Relaxed structures from a DFT study of Ru at the coincidence interface of Cu(111) with C-terminated 3C-SiC(-1-1-1)

They can include metastable forms and reference structures, such as a clean host or a free molecule. Learned potentials proposed many of the starting structures, and made any amorphous part.

A periodic cell (C36Cu90RuSi36), relaxed in r2SCAN with the first 31 atoms held:
163
Lattice="8.8487 2.1895 0 -6.3205 6.5684 0 0 0 24.6943" pbc="T T T"
C 0.001 0.001 20.831
C 5.888 1.471 20.833
C -2.095 2.19 20.832
C 0.859 2.926 20.833
C 3.794 3.65 20.831
C -1.263 5.11 20.837
C 1.683 5.849 20.832
C 4.634 6.554 20.833
C -3.376 7.291 20.832
Si -0.4 1.711 21.481
Si 2.542 2.426 21.503
Si 5.48 3.178 21.503
Si -2.523 3.886 21.495
Si 0.427 4.63 21.495
Si 3.36 5.346 21.503
Si -4.638 6.063 21.481
Si -1.692 6.813 21.495
Si 1.25 7.556 21.481
Cu 0.001 0.001 23.526
Cu -1.202 2.199 23.702
Cu 1.297 2.203 23.661
Cu 3.759 2.185 23.695
Cu 6.296 2.212 23.661
Cu 2.542 4.413 23.695
Cu 5.08 4.353 23.695
Cu -3.814 6.512 23.702
Cu 3.789 6.536 23.661
Cu 1.228 6.618 23.702
Cu -2.509 4.327 23.794
Cu 0.038 4.422 23.794
Cu -1.317 6.581 23.794
Cu 0.019 1.477 1.049
Cu 1.264 8.069 1.048
Cu 2.539 1.471 1.086
Cu 5.061 1.504 1.105
Cu -1.252 3.671 1.119
Cu 1.283 3.659 1.11
Cu 3.794 3.673 1.108
Cu 6.328 3.686 1.088
Cu -5.072 5.849 1.051
Cu -2.538 5.849 1.118
Cu -0.003 5.873 1.119
Cu 2.513 5.857 1.088
Cu 5.037 5.852 1.111
Cu 1.267 0.764 3.127
Cu 0.007 2.954 3.15
Cu 7.599 2.964 3.126
Cu 2.524 7.34 3.135
Cu 0.012 7.352 3.147
Cu -2.53 2.96 3.161
Cu 2.538 2.951 3.157
Cu 5.065 2.974 3.156
Cu -3.803 5.145 3.152
Cu -1.262 5.149 3.167
Cu 1.267 5.144 3.162
Cu 3.782 5.149 3.166
Cu -2.519 7.341 3.152
Cu 0.01 0.06 5.203
Cu -1.259 2.247 5.208
Cu 1.268 2.245 5.201
Cu 3.807 2.25 5.207
Cu 6.338 2.258 5.197
Cu -2.532 4.436 5.21
Cu 0.001 4.433 5.22
Cu 2.529 4.428 5.226
Cu 5.054 4.441 5.224
Cu -3.788 6.627 5.197
Cu -1.251 6.629 5.203
Cu 1.27 6.625 5.215
Cu 3.788 6.629 5.22
Cu 2.524 1.549 7.243
Cu 5.098 1.547 7.247
Cu 0.001 1.539 7.263
Cu -1.275 3.726 7.277
Cu 1.258 3.724 7.28
Cu 3.798 3.719 7.289
Cu 6.326 3.733 7.274
Cu -5.045 5.921 7.27
Cu -2.519 5.91 7.255
Cu 0.007 5.91 7.282
Cu 2.533 5.902 7.287
Cu 5.049 5.916 7.288
Cu 1.287 8.102 7.264
Cu 1.254 0.84 9.344
Cu -0.033 3.006 9.338
Cu 7.593 3.007 9.333
Cu -3.781 5.223 9.349
Ru -2.504 7.439 9.322
Cu 0.056 7.384 9.341
Cu 2.558 7.378 9.336
Cu -2.544 3.036 9.36
Cu 2.511 3.044 9.352
Cu 5.094 3.049 9.355
Cu -1.249 5.201 9.355
Cu 1.269 5.181 9.359
Cu 3.798 5.2 9.371
Cu 0.016 0.08 11.358
Cu -1.351 2.246 11.384
Cu 6.326 2.192 11.398
Cu 1.181 2.353 11.382
Cu 3.782 2.39 11.443
Cu -0.053 4.455 11.432
Cu -2.502 4.559 11.442
Cu 1.353 6.598 11.395
Cu 3.914 6.707 11.397
Cu -3.742 6.809 11.417
Cu 2.537 4.513 11.486
Cu 5.083 4.483 11.499
Cu -1.199 6.661 11.454
C 3.801 3.628 13.234
C -1.255 5.096 13.237
C 0.836 2.908 13.296
C -4.193 4.37 13.29
C 6.733 4.36 13.283
C 1.702 5.806 13.276
C -3.362 7.289 13.329
C -0.409 7.991 13.275
C 2.537 8.737 13.336
Si -0.422 1.683 13.88
Si 2.525 2.425 13.882
Si 5.484 3.129 13.874
Si -2.515 3.876 13.89
Si 0.427 4.61 13.893
Si 3.391 5.338 13.874
Si -4.629 6.068 13.897
Si -1.679 6.793 13.9
Si 1.277 7.518 13.884
C -0.422 1.694 15.793
C 2.533 2.428 15.789
C 5.48 3.146 15.781
C -2.519 3.884 15.791
C 0.422 4.613 15.793
C 3.381 5.336 15.782
C -4.627 6.07 15.804
C -1.678 6.797 15.799
C 1.269 7.521 15.794
Si 1.266 1.207 16.411
Si 4.215 1.935 16.414
Si 7.167 2.661 16.409
Si -0.837 3.394 16.419
Si 2.111 4.128 16.413
Si 5.065 4.851 16.409
Si -2.945 5.583 16.423
Si 0.005 6.315 16.423
Si 2.956 7.042 16.413
C 1.267 1.211 18.309
C 4.213 1.939 18.31
C 7.166 2.669 18.308
C -0.835 3.401 18.314
C 2.111 4.135 18.31
C 5.064 4.856 18.307
C -2.946 5.585 18.316
C 0 6.321 18.317
C 2.953 7.046 18.31
Si -2.097 2.184 18.935
Si 0.852 2.915 18.937
Si 3.796 3.644 18.936
Si -1.261 5.103 18.945
Si 1.685 5.838 18.938
Si 4.636 6.557 18.937
Si -3.37 7.288 18.937
Si -0.422 8.027 18.937
Si 2.531 8.752 18.927

A periodic cell (C36Cu90RuSi36, net moment 1.4 μB), relaxed in r2SCAN with the first 31 atoms held:
163
Lattice="8.8487 2.1895 0 -6.3205 6.5684 0 0 0 24.6943" pbc="T T T"
C 0.001 0.001 20.831
C 5.888 1.471 20.833
C -2.095 2.19 20.832
C 0.859 2.926 20.833
C 3.794 3.65 20.831
C -1.263 5.11 20.837
C 1.683 5.849 20.832
C 4.634 6.554 20.833
C -3.376 7.291 20.832
Si -0.4 1.711 21.481
Si 2.542 2.426 21.503
Si 5.48 3.178 21.503
Si -2.523 3.886 21.495
Si 0.427 4.63 21.495
Si 3.36 5.346 21.503
Si -4.638 6.063 21.481
Si -1.692 6.813 21.495
Si 1.25 7.556 21.481
Cu 0.001 0.001 23.526
Cu -1.202 2.199 23.702
Cu 1.297 2.203 23.661
Cu 3.759 2.185 23.695
Cu 6.296 2.212 23.661
Cu 2.542 4.413 23.695
Cu 5.08 4.353 23.695
Cu -3.814 6.512 23.702
Cu 3.789 6.536 23.661
Cu 1.228 6.618 23.702
Cu -2.509 4.327 23.794
Cu 0.038 4.422 23.794
Cu -1.317 6.581 23.794
Cu 0.019 1.454 1.049
Cu -5.07 5.828 1.049
Cu 1.263 8.049 1.049
Cu 2.54 1.448 1.086
Cu 5.06 1.484 1.108
Cu -1.249 3.649 1.119
Cu 1.284 3.638 1.107
Cu 3.794 3.651 1.107
Cu 6.328 3.667 1.087
Cu -2.535 5.83 1.119
Cu 2.513 5.837 1.087
Cu 5.039 5.831 1.108
Cu -0.003 5.853 1.119
Cu 1.271 0.723 3.127
Cu 0.014 2.91 3.149
Cu 7.596 2.926 3.127
Cu 0.009 7.312 3.149
Cu 2.526 7.302 3.128
Cu -2.526 2.925 3.16
Cu 2.541 2.909 3.157
Cu 5.069 2.934 3.157
Cu -3.799 5.107 3.151
Cu -1.258 5.109 3.169
Cu 1.267 5.104 3.159
Cu 3.783 5.11 3.158
Cu -2.516 7.301 3.159
Cu -1.257 2.191 5.205
Cu 1.278 2.179 5.207
Cu 3.815 2.192 5.213
Cu 6.337 2.199 5.205
Cu -2.527 4.385 5.215
Cu 0.007 4.37 5.217
Cu 2.532 4.367 5.215
Cu 5.056 4.39 5.213
Cu -6.311 6.57 5.192
Cu -3.782 6.57 5.205
Cu -1.247 6.571 5.215
Cu 1.272 6.568 5.206
Cu 3.789 6.572 5.207
Cu 0.005 1.458 7.258
Cu 2.563 1.467 7.262
Cu 5.091 1.463 7.275
Cu 1.27 3.629 7.275
Cu 3.804 3.648 7.281
Cu -1.269 3.651 7.278
Cu 6.315 3.665 7.264
Cu -5.044 5.847 7.258
Cu 0.02 5.824 7.277
Cu 2.535 5.816 7.263
Cu -2.507 5.852 7.276
Cu 5.053 5.855 7.275
Cu 1.283 8.025 7.258
Cu 1.298 0.762 9.29
Cu -0.032 2.909 9.329
Cu 5.07 2.928 9.35
Cu 7.562 2.923 9.29
Cu -2.562 2.95 9.347
Cu -1.248 5.111 9.348
Cu 1.279 5.053 9.348
Cu -3.764 5.157 9.33
Cu -2.464 7.327 9.348
Cu 0.05 7.265 9.33
Cu 2.56 7.265 9.29
Cu 2.549 2.916 9.351
Cu 3.801 5.104 9.351
Ru -6.309 6.568 11.349
Cu 6.304 2.061 11.377
Cu -1.396 2.152 11.373
Cu 1.177 2.28 11.378
Cu -2.502 4.44 11.431
Cu -0.04 4.361 11.431
Cu -1.205 6.532 11.433
Cu 1.384 6.463 11.373
Cu 3.934 6.611 11.377
Cu -3.742 6.716 11.373
Cu 3.798 2.218 11.47
Cu 2.57 4.373 11.469
Cu 5.053 4.363 11.471
C 3.796 3.652 13.234
C -1.26 5.112 13.232
C 2.965 0.746 13.288
C 0.837 2.927 13.286
C -4.201 4.387 13.288
C 6.728 4.385 13.286
C 1.695 5.825 13.288
C -0.417 8.02 13.286
C 0.004 0.003 13.36
Si -0.431 1.721 13.891
Si 2.526 2.443 13.875
Si 5.478 3.156 13.874
Si -2.522 3.895 13.897
Si 0.423 4.628 13.897
Si 3.384 5.356 13.875
Si -4.611 6.089 13.892
Si -1.683 6.812 13.897
Si 1.261 7.525 13.892
C -0.424 1.71 15.797
C 2.531 2.44 15.783
C 5.476 3.163 15.782
C -2.522 3.9 15.795
C 0.418 4.625 15.796
C 3.377 5.352 15.783
C -4.626 6.087 15.797
C -1.68 6.809 15.796
C 1.265 7.538 15.797
Si 1.266 1.222 16.411
Si 4.214 1.948 16.412
Si 7.163 2.677 16.411
Si -0.841 3.409 16.426
Si 2.11 4.14 16.412
Si 5.061 4.867 16.412
Si -2.946 5.598 16.426
Si 0.002 6.327 16.426
Si 2.955 7.056 16.412
C 1.266 1.22 18.308
C 4.212 1.947 18.308
C 7.164 2.677 18.308
C -0.837 3.409 18.317
C 2.11 4.142 18.309
C 5.062 4.864 18.308
C -2.948 5.593 18.317
C -0.001 6.329 18.317
C 2.953 7.056 18.308
Si 0.002 0.002 18.928
Si 5.897 1.466 18.938
Si -2.1 2.191 18.938
Si 0.851 2.922 18.938
Si 3.794 3.651 18.936
Si -1.262 5.11 18.947
Si 1.685 5.845 18.938
Si 4.635 6.564 18.938
Si -3.372 7.296 18.938

A slab (C36Cu91RuSi36, net moment 6.8 μB), relaxed in r2SCAN with the first 31 atoms held:
164
Lattice="8.8487 2.1895 0 -6.3205 6.5684 0 0 0 35.66" pbc="T T F"
C 0.001 0 13.914
C 5.888 1.47 13.917
C -2.095 2.189 13.915
C 0.859 2.925 13.917
C 3.794 3.649 13.915
C -1.263 5.109 13.92
C 1.683 5.848 13.915
C 4.634 6.553 13.917
C -3.376 7.29 13.915
Si -0.4 1.71 14.564
Si 2.542 2.425 14.586
Si 5.479 3.177 14.586
Si -2.523 3.885 14.578
Si 0.427 4.629 14.578
Si 3.36 5.345 14.586
Si -4.638 6.062 14.564
Si -1.692 6.812 14.578
Si 1.25 7.555 14.564
Cu 0.001 0 16.609
Cu 1.297 2.202 16.744
Cu 6.296 2.211 16.744
Cu 3.789 6.535 16.744
Cu -1.202 2.198 16.786
Cu 3.759 2.184 16.779
Cu 2.542 4.412 16.779
Cu 5.08 4.352 16.779
Cu -3.814 6.511 16.786
Cu 1.227 6.617 16.786
Cu -2.509 4.326 16.877
Cu 0.038 4.421 16.877
Cu -1.317 6.58 16.877
Ru 5.054 4.869 5.082
C 0.842 2.926 6.447
C 3.868 3.719 6.367
C 6.644 4.407 6.367
C 4.662 6.471 6.367
C -3.363 7.297 6.447
C 2.525 8.754 6.447
C 5.898 1.471 6.546
C -1.27 5.101 6.546
C 1.699 5.836 6.544
Si -0.469 1.718 6.824
Si 2.566 2.469 6.825
Si -4.621 6.034 6.826
Si 0.424 4.62 6.947
Si -1.687 6.813 6.947
Si 1.268 7.544 6.946
Si 5.48 3.158 7.061
Si -2.523 3.895 7.061
Si 3.369 5.353 7.059
C -0.44 1.709 8.805
C 2.544 2.448 8.806
C -4.628 6.062 8.805
C 5.478 3.164 8.936
C -2.528 3.89 8.936
C 0.425 4.62 8.888
C 3.377 5.351 8.935
C -1.689 6.812 8.888
C 1.268 7.544 8.887
Si 1.265 1.217 9.411
Si 4.203 1.946 9.502
Si 7.174 2.681 9.5
Si -0.835 3.397 9.502
Si 2.109 4.127 9.502
Si -2.957 5.599 9.503
Si 0.001 6.327 9.501
Si 2.957 7.064 9.5
Si 5.06 4.864 9.55
C 1.266 1.216 11.342
C 4.205 1.945 11.395
C 7.172 2.679 11.393
C -0.832 3.401 11.395
C 2.109 4.133 11.394
C 5.061 4.863 11.423
C -2.955 5.596 11.395
C -0.001 6.329 11.394
C 2.954 7.062 11.393
Si 0.008 0.006 12.01
Si 5.897 1.466 12.021
Si -2.096 2.189 12.031
Si 0.852 2.912 12.017
Si 3.791 3.647 12.032
Si -1.264 5.108 12.026
Si 1.686 5.843 12.02
Si 4.634 6.567 12.031
Si -3.379 7.295 12.017
Cu 0.018 1.449 18.832
Cu -5.07 5.824 18.832
Cu 1.263 8.043 18.833
Cu 2.539 1.443 18.871
Cu 5.059 1.476 18.89
Cu -1.25 3.642 18.9
Cu 1.282 3.633 18.889
Cu 3.793 3.645 18.887
Cu 6.326 3.66 18.87
Cu -2.536 5.824 18.9
Cu -0.003 5.848 18.901
Cu 2.514 5.833 18.87
Cu 5.038 5.826 18.889
Cu 1.262 0.716 20.916
Cu -2.532 2.914 20.944
Cu 0.008 2.902 20.937
Cu 2.535 2.902 20.945
Cu 5.059 2.921 20.945
Cu 7.588 2.915 20.918
Cu -3.806 5.098 20.937
Cu 1.263 5.097 20.946
Cu 3.78 5.098 20.944
Cu -2.526 7.29 20.945
Cu 0.002 7.301 20.94
Cu 2.521 7.294 20.918
Cu -1.265 5.1 20.953
Cu -1.268 2.175 22.996
Cu 1.261 2.169 22.998
Cu 3.792 2.175 23.005
Cu 6.32 2.181 22.998
Cu -2.538 4.367 23.002
Cu -0.006 4.362 23.002
Cu 2.52 4.36 23.005
Cu 5.049 4.369 23.005
Cu -3.8 6.554 22.997
Cu -1.266 6.557 23.002
Cu 1.259 6.556 22.997
Cu 3.779 6.555 22.998
Cu 2.523 8.744 22.992
Cu -0.008 1.443 25.063
Cu 2.521 1.444 25.065
Cu 5.051 1.445 25.066
Cu -1.275 3.633 25.064
Cu 1.253 3.631 25.066
Cu 3.783 3.634 25.066
Cu 6.312 3.635 25.064
Cu -5.066 5.823 25.063
Cu -2.537 5.825 25.065
Cu -0.008 5.822 25.065
Cu 2.518 5.822 25.064
Cu 5.046 5.826 25.064
Cu 1.257 8.013 25.063
Cu 1.253 0.707 27.12
Cu -2.542 2.897 27.121
Cu -0.014 2.895 27.122
Cu 2.515 2.897 27.122
Cu 5.044 2.897 27.121
Cu 7.572 2.897 27.12
Cu -3.803 5.088 27.122
Cu -1.276 5.085 27.123
Cu 1.252 5.084 27.122
Cu 3.78 5.088 27.121
Cu -2.538 7.277 27.123
Cu -0.01 7.275 27.123
Cu 2.516 7.276 27.121
Cu -1.278 2.165 29.163
Cu 1.251 2.165 29.163
Cu 3.779 2.165 29.164
Cu 6.307 2.164 29.163
Cu -2.541 4.355 29.165
Cu -0.013 4.354 29.165
Cu 2.516 4.355 29.164
Cu 5.043 4.354 29.163
Cu -3.804 6.545 29.163
Cu -1.276 6.543 29.165
Cu 1.252 6.543 29.164
Cu 3.781 6.545 29.163
Cu 2.516 8.734 29.162

A slab (C36Cu91RuSi36, net moment 6.7 μB), relaxed in r2SCAN with the first 31 atoms held:
164
Lattice="8.8487 2.1895 0 -6.3205 6.5684 0 0 0 35.66" pbc="T T F"
C 0.001 0 13.914
C 5.888 1.47 13.917
C -2.095 2.189 13.915
C 0.859 2.925 13.917
C 3.794 3.649 13.915
C -1.263 5.109 13.92
C 1.683 5.848 13.915
C 4.634 6.553 13.917
C -3.376 7.29 13.915
Si -0.4 1.71 14.564
Si 2.542 2.425 14.586
Si 5.479 3.177 14.586
Si -2.523 3.885 14.578
Si 0.427 4.629 14.578
Si 3.36 5.345 14.586
Si -4.638 6.062 14.564
Si -1.692 6.812 14.578
Si 1.25 7.555 14.564
Cu 0.001 0 16.609
Cu 1.297 2.202 16.744
Cu 6.296 2.211 16.744
Cu 3.789 6.535 16.744
Cu -1.202 2.198 16.786
Cu 3.759 2.184 16.779
Cu 2.542 4.412 16.779
Cu 5.08 4.352 16.779
Cu -3.814 6.511 16.786
Cu 1.227 6.617 16.786
Cu -2.509 4.326 16.877
Cu 0.038 4.421 16.877
Cu -1.317 6.58 16.877
Ru 1.204 7.483 5.023
C 2.438 8.67 6.338
C 1.658 5.96 6.357
C -0.3 7.994 6.357
C -2.103 2.194 6.469
C 0.84 2.918 6.492
C 3.8 3.655 6.496
C -4.206 4.382 6.469
C -1.258 5.113 6.474
C -3.371 7.295 6.492
Si -0.427 1.65 6.881
Si 2.531 2.434 6.933
Si 5.516 3.131 6.9
Si -2.523 3.895 6.916
Si 0.443 4.659 6.894
Si 3.343 5.39 6.9
Si -4.686 6.077 6.881
Si -1.647 6.83 6.894
Si 1.295 7.569 7.268
C -0.42 1.691 8.845
C -4.645 6.082 8.845
C 2.529 2.434 8.876
C 5.485 3.153 8.852
C -2.525 3.892 8.859
C 0.43 4.634 8.85
C 3.365 5.359 8.852
C -1.675 6.818 8.85
C 1.263 7.539 9.058
Si 1.262 1.213 9.478
Si 4.218 1.945 9.483
Si 7.159 2.703 9.537
Si -0.831 3.403 9.464
Si 2.108 4.141 9.483
Si 5.055 4.86 9.467
Si -2.952 5.602 9.464
Si -0.02 6.307 9.538
Si 2.978 7.048 9.537
C 1.265 1.215 11.381
C 4.213 1.945 11.385
C 7.162 2.689 11.416
C -0.836 3.407 11.375
C 2.109 4.141 11.385
C 5.061 4.863 11.376
C -2.95 5.592 11.375
C -0.012 6.319 11.417
C 2.963 7.052 11.416
Si 0.004 0.003 12.02
Si 5.894 1.465 12.027
Si -2.101 2.2 12.023
Si 0.849 2.92 12.014
Si 3.795 3.65 12.015
Si -4.205 4.372 12.023
Si -1.27 5.102 12.028
Si 1.684 5.84 12.026
Si -3.372 7.292 12.014
Cu 0.018 1.449 18.832
Cu -5.07 5.825 18.832
Cu 1.263 8.044 18.833
Cu 2.539 1.444 18.871
Cu 5.059 1.477 18.89
Cu -1.25 3.643 18.9
Cu 1.283 3.634 18.889
Cu 3.793 3.646 18.888
Cu 6.326 3.66 18.871
Cu -2.536 5.825 18.9
Cu -0.003 5.848 18.901
Cu 2.514 5.833 18.87
Cu 5.038 5.826 18.889
Cu 1.262 0.717 20.916
Cu -2.532 2.915 20.944
Cu 0.008 2.903 20.937
Cu 2.535 2.903 20.945
Cu 5.059 2.922 20.946
Cu 7.588 2.916 20.918
Cu -3.806 5.099 20.937
Cu 1.263 5.098 20.946
Cu 3.78 5.099 20.945
Cu -2.527 7.291 20.945
Cu 0.002 7.302 20.939
Cu 2.521 7.295 20.917
Cu -1.265 5.101 20.953
Cu -1.268 2.176 22.996
Cu 1.261 2.171 22.998
Cu 3.792 2.176 23.006
Cu 6.32 2.182 22.998
Cu -2.538 4.369 23.002
Cu -0.006 4.363 23.001
Cu 2.52 4.361 23.005
Cu 5.049 4.37 23.005
Cu -3.8 6.555 22.997
Cu -1.266 6.558 23.002
Cu 1.259 6.557 22.997
Cu 3.779 6.556 22.997
Cu 2.523 8.745 22.992
Cu -0.008 1.445 25.063
Cu 2.521 1.445 25.065
Cu 5.052 1.446 25.066
Cu -1.274 3.635 25.064
Cu 1.253 3.632 25.066
Cu 3.783 3.635 25.067
Cu 6.312 3.637 25.064
Cu -5.066 5.825 25.063
Cu -2.537 5.827 25.065
Cu -0.008 5.824 25.065
Cu 2.518 5.824 25.064
Cu 5.045 5.828 25.064
Cu 1.257 8.015 25.063
Cu 1.253 0.708 27.12
Cu -2.542 2.899 27.121
Cu -0.014 2.897 27.122
Cu 2.515 2.898 27.122
Cu 5.045 2.898 27.121
Cu 7.572 2.898 27.12
Cu -3.803 5.089 27.122
Cu -1.275 5.087 27.123
Cu 1.252 5.086 27.123
Cu 3.78 5.089 27.122
Cu -2.538 7.278 27.123
Cu -0.01 7.276 27.123
Cu 2.516 7.277 27.121
Cu -1.278 2.166 29.163
Cu 1.251 2.167 29.163
Cu 3.779 2.167 29.164
Cu 6.308 2.165 29.163
Cu -2.54 4.356 29.165
Cu -0.012 4.355 29.165
Cu 2.516 4.356 29.164
Cu 5.043 4.355 29.163
Cu -3.804 6.547 29.164
Cu -1.275 6.544 29.165
Cu 1.253 6.544 29.164
Cu 3.781 6.546 29.163
Cu 2.516 8.735 29.163

A slab (C36Cu90RuSi36, net moment 8.8 μB), relaxed in r2SCAN with the first 31 atoms held:
163
Lattice="8.8487 2.1895 0 -6.3205 6.5684 0 0 0 35.66" pbc="T T F"
C 0.001 0 13.914
C 5.888 1.47 13.917
C -2.095 2.189 13.915
C 0.859 2.925 13.917
C 3.794 3.649 13.915
C -1.263 5.109 13.92
C 1.683 5.848 13.915
C 4.634 6.553 13.917
C -3.376 7.29 13.915
Si -0.4 1.71 14.564
Si 2.542 2.425 14.586
Si 5.479 3.177 14.586
Si -2.523 3.885 14.578
Si 0.427 4.629 14.578
Si 3.36 5.345 14.586
Si -4.638 6.062 14.564
Si -1.692 6.812 14.578
Si 1.25 7.555 14.564
Cu 0.001 0 16.609
Cu 1.297 2.202 16.744
Cu 6.296 2.211 16.744
Cu 3.789 6.535 16.744
Cu -1.202 2.198 16.786
Cu 3.759 2.184 16.779
Cu 2.542 4.412 16.779
Cu 5.08 4.352 16.779
Cu -3.814 6.511 16.786
Cu 1.227 6.617 16.786
Cu -2.509 4.326 16.877
Cu 0.038 4.421 16.877
Cu -1.317 6.58 16.877
C 0.002 0 6.5
C 2.951 0.73 6.5
C 5.901 1.459 6.5
C -2.105 2.189 6.5
C 0.844 2.92 6.5
C 3.794 3.649 6.5
C -4.211 4.379 6.5
C -1.262 5.109 6.501
C 1.688 5.839 6.5
Si -0.42 1.703 6.936
Si 2.53 2.433 6.936
Si 5.479 3.162 6.936
Si -2.526 3.892 6.937
Si 0.423 4.623 6.937
Si 3.373 5.352 6.936
Si -4.633 6.082 6.936
Si -1.684 6.812 6.937
Si 1.266 7.542 6.936
C -0.42 1.703 8.88
C 2.529 2.434 8.88
C 5.479 3.162 8.88
C -2.525 3.891 8.881
C 0.423 4.624 8.881
C 3.374 5.352 8.88
C -4.633 6.082 8.88
C -1.685 6.811 8.881
C 1.266 7.542 8.88
Si 1.266 1.216 9.495
Si 4.214 1.946 9.496
Si 7.165 2.676 9.495
Si -0.839 3.407 9.497
Si 2.109 4.137 9.496
Si 5.059 4.864 9.497
Si -2.948 5.594 9.497
Si 0.001 6.326 9.497
Si 2.952 7.055 9.495
C 1.266 1.216 11.39
C 4.212 1.945 11.392
C 7.165 2.676 11.391
C -0.836 3.407 11.393
C 2.11 4.14 11.393
C 5.061 4.863 11.393
C -2.949 5.591 11.393
C -0.001 6.329 11.393
C 2.951 7.055 11.39
Si 0.002 0 12.015
Si 5.897 1.464 12.023
Si -2.099 2.191 12.023
Si 0.85 2.92 12.023
Si 3.794 3.649 12.023
Si -1.262 5.109 12.028
Si 1.684 5.843 12.023
Si 4.635 6.563 12.023
Si -3.371 7.293 12.022
Cu 0.016 1.45 18.834
Cu -5.072 5.825 18.831
Cu 1.261 8.044 18.831
Cu 2.538 1.442 18.869
Cu 5.059 1.478 18.888
Cu -1.251 3.643 18.9
Cu 1.281 3.634 18.89
Cu 3.79 3.647 18.886
Cu 6.325 3.661 18.871
Cu -2.539 5.825 18.901
Cu -0.006 5.848 18.902
Cu 2.512 5.834 18.869
Cu 5.037 5.827 18.89
Cu 1.259 0.716 20.916
Cu -2.533 2.914 20.947
Cu 0.004 2.906 20.941
Cu 2.53 2.9 20.942
Cu 5.054 2.924 20.942
Cu 7.586 2.916 20.918
Cu -3.81 5.099 20.937
Cu 1.258 5.098 20.946
Cu 3.776 5.099 20.944
Cu -2.527 7.292 20.942
Cu -0.001 7.303 20.938
Cu 2.517 7.295 20.915
Cu -1.271 5.1 20.955
Cu -1.271 2.177 23.002
Cu 1.257 2.17 22.998
Cu 3.788 2.178 23
Cu 6.313 2.186 22.994
Cu -2.544 4.369 23.007
Cu -0.011 4.367 23.007
Cu 2.514 4.359 23.002
Cu 5.043 4.374 23.004
Cu -3.801 6.557 22.994
Cu -1.269 6.561 23.001
Cu 1.254 6.561 22.996
Cu 3.773 6.557 22.997
Cu 2.52 8.746 22.991
Cu -0.013 1.442 25.065
Cu 2.519 1.445 25.059
Cu 5.045 1.45 25.06
Cu -1.28 3.636 25.075
Cu 1.243 3.625 25.067
Cu 3.777 3.634 25.06
Cu 6.303 3.646 25.065
Cu -5.061 5.828 25.058
Cu -2.532 5.827 25.067
Cu -0.01 5.827 25.067
Cu 2.511 5.813 25.058
Cu 5.038 5.83 25.068
Cu 1.244 8.023 25.056
Cu 1.261 0.735 27.13
Cu -2.546 2.908 27.133
Cu -0.024 2.898 27.133
Cu 2.513 2.901 27.121
Cu 5.039 2.901 27.121
Cu 7.555 2.928 27.131
Cu -3.778 5.092 27.135
Cu -1.275 5.089 27.135
Cu 1.232 5.065 27.134
Cu 3.79 5.07 27.131
Cu -2.543 7.284 27.123
Cu -0.042 7.279 27.132
Ru 2.51 7.279 27.182
Cu -0.014 0.016 29.213
Cu -1.279 2.181 29.192
Cu 1.25 2.184 29.18
Cu 3.777 2.172 29.166
Cu 6.297 2.176 29.175
Cu -2.536 4.356 29.194
Cu -0.025 4.358 29.194
Cu 2.512 4.353 29.176
Cu 5.049 4.355 29.181
Cu -1.291 6.547 29.182
Cu 1.22 6.536 29.218
Cu 3.804 6.535 29.216
Cu -3.8 6.556 29.176
